Relaxed structures from a DFT study of As on Al's site at the top of the slip by 1/6[11-2] on (111) in Al (Fm-3m)

They can include metastable forms and reference structures, such as a clean host or a free molecule. Learned potentials proposed many of the starting structures, and made any amorphous part.

A guest at one site (Al119As), relaxed in r2SCAN with the slip held:
120
Lattice="8.4746 -4.8928 0 0 9.7857 0 -0.5367 1.3211 23.1766" pbc="T T T"
Al 5.649 -1.632 1.099
Al 1.413 0.815 1.099
Al 4.237 0.815 1.098
Al 7.063 0.816 1.098
Al 0 3.262 1.099
Al 2.824 3.263 1.099
Al 5.649 3.262 1.1
Al 1.412 5.709 1.098
Al 4.238 5.708 1.098
Al 7.063 5.709 1.097
Al 0.001 8.154 1.098
Al 2.825 8.155 1.099
Al 4.237 -0.817 3.403
Al 7.065 -0.817 3.403
Al -0.002 1.629 3.403
Al 2.825 1.631 3.401
Al 5.652 1.631 3.402
Al 1.413 4.079 3.403
Al 4.238 4.079 3.403
Al 7.059 4.076 3.402
Al 0.001 6.524 3.407
Al 2.825 6.527 3.402
Al 5.651 6.524 3.407
Al 1.41 8.969 3.404
Al 7.067 -2.451 5.717
Al 2.826 0.002 5.706
Al 5.657 -0.004 5.71
Al 1.415 2.446 5.705
Al 4.234 2.445 5.707
Al 7.057 2.445 5.718
Al 0.004 4.892 5.717
Al 2.826 4.902 5.71
Al 5.645 4.891 5.718
Al 1.411 7.346 5.717
Al 4.238 7.343 5.716
Al -0.008 9.781 5.711
Al 5.664 -1.638 8.019
Al 1.393 0.805 7.99
Al 4.259 0.8 7.993
Al 7.072 0.808 8.023
Al 0.012 3.254 8.027
Al 2.822 3.289 7.993
Al 5.636 3.255 8.027
Al 1.414 5.724 8.018
Al 4.236 5.72 8.023
Al 7.053 5.698 8.025
Al -0.013 8.152 8.025
Al 2.824 8.168 8.026
Al 4.254 -0.849 10.335
Al 7.061 -0.821 10.34
Al -0.009 1.621 10.344
As 2.859 1.648 10.274
Al 5.663 1.623 10.345
Al 1.392 4.11 10.333
Al 4.235 4.094 10.345
Al 7.049 4.07 10.347
Al -0.002 6.528 10.34
Al 2.819 6.526 10.34
Al 5.652 6.519 10.34
Al 1.399 8.967 10.344
Al 5.119 -1.939 12.732
Al 7.953 -1.941 12.719
Al 3.695 0.512 12.722
Al 6.526 0.502 12.726
Al 2.291 2.944 12.721
Al 7.936 2.942 12.735
Al 5.126 2.959 12.741
Al 0.881 5.404 12.732
Al 3.697 5.402 12.727
Al 6.516 5.402 12.735
Al 2.297 7.858 12.719
Al 0.845 0.488 12.752
Al 7.936 -3.57 15.049
Al 3.701 -1.122 15.04
Al 6.527 -1.127 15.044
Al 2.29 1.322 15.042
Al 5.112 1.319 15.048
Al 7.937 1.318 15.047
Al 0.879 3.767 15.04
Al 3.7 3.769 15.048
Al 2.288 6.217 15.045
Al 5.109 6.214 15.047
Al 0.876 8.656 15.049
Al 6.526 3.768 15.051
Al 6.523 -2.757 17.355
Al 2.289 -0.311 17.353
Al 5.113 -0.31 17.351
Al 7.939 -0.311 17.354
Al 0.876 2.137 17.353
Al 3.7 2.137 17.354
Al 6.526 2.138 17.354
Al 2.288 4.584 17.35
Al 5.114 4.583 17.353
Al 7.939 4.583 17.355
Al 0.875 7.028 17.354
Al 3.699 7.03 17.354
Al 5.113 -1.942 19.664
Al 7.937 -1.941 19.662
Al 0.876 0.505 19.662
Al 3.701 0.505 19.661
Al 6.526 0.506 19.662
Al 2.289 2.953 19.662
Al 5.114 2.953 19.661
Al 7.938 2.952 19.665
Al 0.875 5.399 19.662
Al 3.7 5.399 19.662
Al 6.525 5.398 19.664
Al 2.288 7.845 19.663
Al 7.937 -3.572 21.968
Al 3.701 -1.126 21.968
Al 6.525 -1.125 21.967
Al 2.288 1.32 21.966
Al 5.114 1.321 21.967
Al 7.938 1.321 21.967
Al 0.874 3.767 21.968
Al 3.702 3.768 21.967
Al 6.526 3.768 21.968
Al 2.288 6.215 21.967
Al 5.113 6.214 21.967
Al 0.876 8.66 21.967

A guest at one site (Al119As), relaxed in r2SCAN with the slip held:
120
Lattice="8.4746 -4.8928 0 0 9.7857 0 -0.5367 1.3211 23.1766" pbc="T T T"
Al 5.652 -1.632 1.097
Al 1.412 0.816 1.097
Al 4.239 0.816 1.097
Al 7.063 0.816 1.103
Al 0 3.263 1.098
Al 2.826 3.263 1.098
Al 5.647 3.261 1.098
Al 1.413 5.711 1.096
Al 4.238 5.708 1.103
Al 7.061 5.708 1.097
Al -0.002 8.154 1.098
Al 2.825 8.153 1.098
Al 4.243 -0.819 3.403
Al 7.066 -0.817 3.409
Al 0.003 1.63 3.4
Al 2.822 1.63 3.399
Al 5.645 1.629 3.409
Al 1.413 4.085 3.403
Al 4.233 4.075 3.409
Al 7.055 4.073 3.402
Al 0.001 6.529 3.407
Al 2.825 6.527 3.408
Al 5.654 6.522 3.408
Al 1.413 8.972 3.4
Al 7.073 -2.451 5.72
Al 2.844 -0.009 5.686
Al 5.657 -0.007 5.718
Al 4.225 2.44 5.723
Al 7.054 2.443 5.716
Al 1.413 2.468 5.686
Al 0.002 4.901 5.716
Al 2.823 4.902 5.717
Al 5.643 4.887 5.715
Al 1.413 7.35 5.72
Al 4.245 7.336 5.717
Al -0.019 9.776 5.685
As 1.406 0.813 7.948
Al 5.649 -1.629 8.026
Al 4.26 0.819 8.027
Al 7.064 0.816 8.022
Al -0.012 3.281 8.024
Al 2.839 3.28 8.027
Al 5.651 3.262 8.021
Al 1.414 5.706 8.026
Al 4.239 5.709 8.022
Al 7.038 5.712 8.019
Al -0.009 8.131 8.019
Al 2.835 8.134 8.025
Al 4.219 -0.805 10.335
Al 7.05 -0.813 10.343
Al 5.663 1.639 10.339
Al 1.412 4.057 10.335
Al 4.25 4.085 10.339
Al 7.08 4.087 10.322
Al 0.002 6.51 10.338
Al 2.821 6.512 10.343
Al 5.639 6.532 10.337
Al -0.008 1.634 10.355
Al 2.832 1.635 10.367
Al 1.413 8.962 10.353
Al 5.111 -1.938 12.725
Al 7.936 -1.939 12.728
Al 0.883 0.509 12.731
Al 3.701 0.502 12.741
Al 6.525 0.507 12.728
Al 5.108 2.95 12.724
Al 2.287 2.955 12.741
Al 7.937 2.954 12.715
Al 0.876 5.396 12.726
Al 3.702 5.397 12.728
Al 6.528 5.396 12.715
Al 2.287 7.842 12.727
Al 7.936 -3.571 15.043
Al 3.701 -1.128 15.047
Al 6.525 -1.125 15.046
Al 5.115 1.323 15.046
Al 7.937 1.323 15.042
Al 0.874 3.77 15.046
Al 3.703 3.767 15.046
Al 6.526 3.768 15.04
Al 2.288 6.213 15.046
Al 5.114 6.212 15.042
Al 0.875 8.658 15.043
Al 2.288 1.321 15.051
Al 6.524 -2.756 17.352
Al 2.288 -0.312 17.353
Al 5.113 -0.309 17.353
Al 7.936 -0.308 17.352
Al 0.875 2.138 17.354
Al 3.702 2.137 17.352
Al 6.526 2.136 17.353
Al 2.288 4.583 17.353
Al 5.113 4.584 17.353
Al 7.938 4.582 17.35
Al 0.876 7.029 17.353
Al 3.701 7.027 17.354
Al 5.113 -1.941 19.661
Al 7.936 -1.941 19.662
Al 0.875 0.504 19.661
Al 3.701 0.506 19.661
Al 6.526 0.506 19.661
Al 2.289 2.952 19.662
Al 5.114 2.953 19.661
Al 7.938 2.951 19.661
Al 0.876 5.399 19.661
Al 3.7 5.399 19.662
Al 6.525 5.398 19.662
Al 2.288 7.844 19.661
Al 7.938 -3.572 21.967
Al 3.7 -1.127 21.967
Al 6.525 -1.125 21.967
Al 2.288 1.32 21.967
Al 5.114 1.322 21.966
Al 7.938 1.321 21.966
Al 0.875 3.769 21.967
Al 3.7 3.768 21.967
Al 6.526 3.767 21.966
Al 2.289 6.213 21.966
Al 5.113 6.214 21.966
Al 0.876 8.66 21.967

A guest at one site (Al119As), relaxed in r2SCAN with the slip held:
120
Lattice="8.4746 -4.8928 0 0 9.7857 0 -0.5367 1.3211 23.1766" pbc="T T T"
Al 5.654 -1.632 1.101
Al 1.412 0.818 1.092
Al 4.24 0.814 1.101
Al 7.065 0.813 1.102
Al 0.003 3.26 1.092
Al 2.823 3.261 1.092
Al 5.646 3.262 1.101
Al 1.413 5.712 1.101
Al 4.234 5.706 1.102
Al 7.059 5.706 1.101
Al 0.001 8.159 1.101
Al 2.824 8.158 1.101
Al 4.247 -0.819 3.406
Al 7.076 -0.823 3.413
Al -0.014 1.623 3.384
Al 2.838 1.625 3.384
Al 5.658 1.624 3.407
Al 1.413 4.092 3.384
Al 4.223 4.07 3.413
Al 7.053 4.073 3.406
Al 0.002 6.534 3.406
Al 2.823 6.534 3.406
Al 5.642 6.517 3.406
Al 1.413 8.985 3.413
Al 7.039 -2.446 5.715
Al 2.837 -0.02 5.715
Al 5.651 0 5.715
As 1.411 2.445 5.732
Al 4.26 2.446 5.714
Al 7.062 2.447 5.713
Al -0.011 4.914 5.714
Al 2.836 4.913 5.713
Al 5.65 4.893 5.714
Al 1.413 7.34 5.715
Al 4.237 7.339 5.713
Al -0.012 9.765 5.716
Al 5.64 -1.623 8.02
Al 1.414 0.796 8.046
Al 4.224 0.822 8.015
Al 7.052 0.82 8.02
Al -0.017 3.272 8.046
Al 2.843 3.271 8.045
Al 5.658 3.268 8.019
Al 1.412 5.694 8.015
Al 4.247 5.713 8.019
Al 7.076 5.716 8.016
Al 0.002 8.143 8.021
Al 2.823 8.144 8.021
Al 4.234 -0.813 10.334
Al 7.057 -0.814 10.337
Al 0.002 1.632 10.348
Al 2.822 1.632 10.347
Al 5.646 1.632 10.335
Al 1.413 4.076 10.347
Al 4.245 4.082 10.334
Al 7.065 4.08 10.334
Al 0 6.52 10.335
Al 2.825 6.52 10.335
Al 5.654 6.524 10.334
Al 1.41 8.964 10.338
Al 5.112 -1.942 12.723
Al 7.938 -1.938 12.729
Al 0.877 0.503 12.729
Al 3.703 0.505 12.726
Al 6.525 0.507 12.726
Al 2.287 2.951 12.732
Al 5.113 2.953 12.723
Al 7.936 2.952 12.723
Al 0.876 5.401 12.726
Al 3.701 5.397 12.722
Al 6.526 5.398 12.725
Al 2.289 7.844 12.726
Al 7.938 -3.573 15.042
Al 3.701 -1.127 15.044
Al 6.524 -1.125 15.042
Al 2.289 1.32 15.044
Al 5.114 1.322 15.043
Al 7.937 1.322 15.042
Al 0.875 3.769 15.046
Al 3.702 3.768 15.041
Al 6.526 3.766 15.044
Al 2.289 6.214 15.043
Al 5.112 6.214 15.042
Al 0.876 8.66 15.043
Al 6.524 -2.756 17.351
Al 2.288 -0.311 17.35
Al 5.113 -0.309 17.35
Al 7.936 -0.31 17.352
Al 0.875 2.135 17.35
Al 3.701 2.137 17.35
Al 6.526 2.136 17.35
Al 2.29 4.583 17.351
Al 5.113 4.583 17.351
Al 7.938 4.582 17.35
Al 0.876 7.03 17.35
Al 3.7 7.03 17.351
Al 5.113 -1.94 19.659
Al 7.938 -1.941 19.66
Al 0.876 0.506 19.661
Al 3.7 0.504 19.659
Al 6.525 0.506 19.661
Al 2.287 2.951 19.66
Al 5.114 2.953 19.659
Al 7.937 2.952 19.659
Al 0.875 5.4 19.66
Al 3.701 5.399 19.661
Al 6.526 5.398 19.658
Al 2.289 7.844 19.659
Al 7.936 -3.573 21.966
Al 3.701 -1.126 21.971
Al 6.524 -1.126 21.965
Al 2.289 1.32 21.965
Al 5.115 1.32 21.964
Al 7.938 1.322 21.965
Al 0.875 3.768 21.962
Al 3.702 3.767 21.964
Al 6.526 3.768 21.971
Al 2.288 6.216 21.965
Al 5.111 6.213 21.964
Al 0.876 8.662 21.963

A guest at one site (Al119As), relaxed in r2SCAN with the slip held:
120
Lattice="8.4746 -4.8928 0 0 9.7857 0 -0.5367 1.3211 23.1766" pbc="T T T"
Al 5.658 -1.635 1.1
Al 1.399 0.808 1.078
Al 4.251 0.809 1.077
Al 7.07 0.809 1.1
Al 0.012 3.255 1.106
Al 2.825 3.278 1.077
Al 5.637 3.255 1.105
Al 1.414 5.717 1.099
Al 4.236 5.718 1.099
Al 7.055 5.703 1.1
Al -0.008 8.151 1.1
Al 2.825 8.168 1.105
Al 4.248 -0.837 3.406
Al 7.062 -0.815 3.405
Al -0.024 1.632 3.405
As 2.824 1.631 3.396
Al 5.674 1.632 3.405
Al 1.4 4.097 3.404
Al 4.25 4.097 3.404
Al 7.063 4.078 3.405
Al 0 6.524 3.405
Al 2.825 6.523 3.405
Al 5.649 6.524 3.405
Al 1.402 8.949 3.406
Al 7.055 -2.439 5.713
Al 2.824 -0.015 5.735
Al 5.636 0.008 5.707
Al 1.399 2.452 5.735
Al 4.251 2.454 5.735
Al 7.07 2.453 5.713
Al -0.009 4.897 5.713
Al 2.825 4.878 5.707
Al 5.659 4.896 5.713
Al 1.415 7.33 5.714
Al 4.235 7.33 5.714
Al 0.014 9.793 5.707
Al 5.646 -1.629 8.019
Al 1.415 0.817 8.028
Al 4.235 0.817 8.029
Al 7.058 0.817 8.019
Al -0.002 3.263 8.02
Al 2.825 3.26 8.029
Al 5.653 3.265 8.02
Al 1.412 5.705 8.019
Al 4.237 5.705 8.02
Al 7.066 5.709 8.019
Al 0.003 8.157 8.019
Al 2.824 8.151 8.02
Al 4.236 -0.817 10.341
Al 7.061 -0.814 10.341
Al -0.003 1.631 10.34
Al 2.825 1.631 10.346
Al 5.652 1.633 10.34
Al 1.411 4.077 10.34
Al 4.241 4.079 10.34
Al 7.064 4.078 10.342
Al -0.001 6.523 10.335
Al 2.825 6.522 10.342
Al 5.649 6.524 10.335
Al 1.412 8.968 10.34
Al 5.113 -1.943 12.728
Al 7.938 -1.94 12.727
Al 0.876 0.505 12.724
Al 3.701 0.504 12.728
Al 6.525 0.506 12.727
Al 2.288 2.953 12.729
Al 5.114 2.952 12.725
Al 7.938 2.951 12.728
Al 0.875 5.4 12.725
Al 3.7 5.398 12.727
Al 6.524 5.4 12.726
Al 2.289 7.845 12.727
Al 7.937 -3.572 15.044
Al 3.701 -1.126 15.044
Al 6.525 -1.125 15.043
Al 2.288 1.32 15.043
Al 5.113 1.321 15.043
Al 7.939 1.321 15.043
Al 0.875 3.768 15.044
Al 3.702 3.768 15.044
Al 6.526 3.768 15.043
Al 2.288 6.215 15.043
Al 5.112 6.214 15.044
Al 0.876 8.659 15.043
Al 6.526 -2.756 17.35
Al 7.939 4.583 17.349
Al 0.875 7.03 17.35
Al 3.702 7.029 17.35
Al 2.288 -0.31 17.352
Al 5.112 -0.312 17.35
Al 7.938 -0.31 17.352
Al 0.876 2.136 17.351
Al 3.7 2.136 17.351
Al 6.526 2.138 17.35
Al 2.288 4.584 17.351
Al 5.113 4.583 17.352
Al 5.113 -1.941 19.664
Al 7.936 -1.942 19.658
Al 0.874 0.505 19.659
Al 3.701 0.504 19.659
Al 6.527 0.505 19.658
Al 2.288 2.952 19.657
Al 5.115 2.951 19.658
Al 7.939 2.952 19.664
Al 0.876 5.4 19.66
Al 3.701 5.4 19.659
Al 6.523 5.398 19.658
Al 2.288 7.847 19.657
Al 7.934 -3.575 21.968
Al 3.699 -1.122 21.968
Al 6.53 -1.127 21.968
Al 2.288 1.324 21.959
Al 5.116 1.319 21.968
Al 7.941 1.318 21.969
Al 0.879 3.766 21.959
Al 3.698 3.766 21.96
Al 6.521 3.767 21.968
Al 2.288 6.218 21.968
Al 5.11 6.212 21.969
Al 0.876 8.665 21.968

A guest at one site (Al119As), relaxed in r2SCAN with the slip held:
120
Lattice="8.4746 -4.8928 0 0 9.7857 0 -0.5367 1.3211 23.1766" pbc="T T T"
Al 5.649 -1.631 1.098
As 1.418 0.819 1.107
Al 4.261 0.815 1.098
Al 7.062 0.815 1.099
Al -0.013 3.282 1.098
Al 2.836 3.282 1.098
Al 5.649 3.261 1.098
Al 1.412 5.708 1.098
Al 4.237 5.708 1.098
Al 7.039 5.708 1.099
Al -0.012 8.135 1.099
Al 2.836 8.133 1.099
Al 4.224 -0.809 3.398
Al 7.053 -0.812 3.403
Al -0.014 1.637 3.426
Al 2.839 1.639 3.427
Al 5.657 1.638 3.403
Al 1.412 4.064 3.399
Al 4.246 4.081 3.403
Al 7.076 4.085 3.398
Al 0.002 6.514 3.404
Al 2.823 6.515 3.404
Al 5.642 6.53 3.403
Al 1.412 8.954 3.426
Al 7.059 -2.445 5.712
Al 2.822 0.001 5.721
Al 5.646 0.001 5.712
Al 1.412 2.444 5.72
Al 4.241 2.449 5.713
Al 7.065 2.449 5.712
Al 0.001 4.889 5.712
Al 2.824 4.889 5.712
Al 5.654 4.894 5.712
Al 1.412 7.335 5.712
Al 4.234 7.342 5.711
Al 0.002 9.787 5.72
Al 5.648 -1.629 8.024
Al 1.412 0.815 8.026
Al 4.239 0.816 8.024
Al 7.061 0.816 8.019
Al -0.001 3.263 8.023
Al 2.827 3.263 8.023
Al 5.652 3.263 8.025
Al 1.413 5.706 8.025
Al 4.237 5.707 8.018
Al 7.06 5.708 8.024
Al 0 8.153 8.023
Al 2.825 8.153 8.023
Al 4.237 -0.816 10.338
Al 7.063 -0.814 10.339
Al 0.001 1.632 10.339
Al 2.824 1.631 10.339
Al 5.65 1.63 10.341
Al 1.412 4.077 10.338
Al 4.237 4.078 10.341
Al 7.063 4.077 10.338
Al -0.001 6.524 10.341
Al 2.826 6.523 10.34
Al 5.649 6.522 10.34
Al 1.413 8.969 10.339
Al 5.112 -1.941 12.725
Al 7.937 -1.94 12.727
Al 0.875 0.505 12.725
Al 3.701 0.506 12.725
Al 6.527 0.506 12.726
Al 2.289 2.953 12.726
Al 5.113 2.952 12.726
Al 7.938 2.951 12.726
Al 0.876 5.399 12.726
Al 3.7 5.399 12.726
Al 6.525 5.398 12.726
Al 2.289 7.844 12.725
Al 7.938 -3.572 15.043
Al 3.7 -1.127 15.042
Al 6.526 -1.126 15.044
Al 2.288 1.32 15.042
Al 5.113 1.322 15.042
Al 7.938 1.321 15.042
Al 0.875 3.768 15.043
Al 3.7 3.768 15.043
Al 6.526 3.767 15.041
Al 2.289 6.213 15.041
Al 5.113 6.214 15.041
Al 0.876 8.661 15.044
Al 6.524 -2.757 17.35
Al 2.289 -0.311 17.35
Al 5.115 -0.311 17.348
Al 7.938 -0.309 17.35
Al 0.875 2.137 17.346
Al 3.702 2.136 17.349
Al 2.288 4.584 17.349
Al 5.111 4.582 17.348
Al 0.876 7.031 17.347
Al 6.526 2.137 17.355
Al 7.936 4.583 17.35
Al 3.701 7.029 17.354
Al 5.117 -1.942 19.662
Al 7.94 -1.943 19.653
Al 0.876 0.508 19.654
Al 3.703 0.504 19.663
Al 6.529 0.503 19.663
Al 2.286 2.951 19.655
Al 5.109 2.951 19.662
Al 7.938 2.956 19.662
Al 0.876 5.402 19.662
Al 3.698 5.396 19.663
Al 6.522 5.396 19.663
Al 2.287 7.849 19.662
Al 7.925 -3.579 21.946
Al 2.302 1.315 21.946
Al 0.876 3.782 21.946
Al 3.71 -1.129 21.967
Al 6.539 -1.132 21.973
Al 5.121 1.315 21.967
Al 7.94 1.33 21.966
Al 3.687 3.76 21.973
Al 6.516 3.764 21.967
Al 2.287 6.224 21.966
Al 5.105 6.207 21.967
Al 0.876 8.675 21.973
